Relaxed crystal structures

Ga3SbTe3 (Cm), relaxed in r2SCAN+rVV10:
{"group": "Cm", "cell": {"a": 8.396, "b": 8.448, "c": 7.27, "beta": 124.91}, "sites": [["Ga", "2a", 0, 0, 0], ["Ga", "4b", 0.0244, 0.2613, 0.5217], ["Sb", "2a", 0.623, 0, 0.7968], ["Te", "2a", 0.1629, 0, 0.7745], ["Te", "4b", 0.1377, 0.2649, 0.2451]]}

Ir2SbAsTe2 (P21), relaxed in r2SCAN+rVV10:
{"group": "P2_1", "cell": {"a": 6.309, "b": 6.309, "c": 6.315, "beta": 91.05}, "sites": [["Ir", "2a", 1.0021, 0.01, 0.7629], ["Ir", "2a", 0.4884, 0.9968, 0.2497], ["Sb", "2a", 0.6263, 0.6269, 0.3765], ["Te", "2a", 0.373, 0.3757, 0.1202], ["As", "2a", 0.8771, 0.3784, 0.8736], ["Te", "2a", 0.121, 0.6235, 0.6327]]}

Re3SbTe3 (P-1), relaxed in r2SCAN+rVV10:
{"group": "P-1", "cell": {"a": 7.057, "b": 7.002, "c": 7.025, "alpha": 94.52, "beta": 95.96, "gamma": 93.08}, "sites": [["Re", "2i", 0.2508, 0.9529, 0.0914], ["Re", "2i", 0.0884, 0.2521, 0.9574], ["Re", "2i", 0.9565, 0.0905, 0.2518], ["Sb", "2i", 0.3797, 0.1188, 0.7744], ["Te", "2i", 0.7641, 0.3871, 0.1212], ["Te", "2i", 0.1264, 0.7695, 0.3864], ["Te", "2i", 0.2982, 0.2925, 0.3035]]}
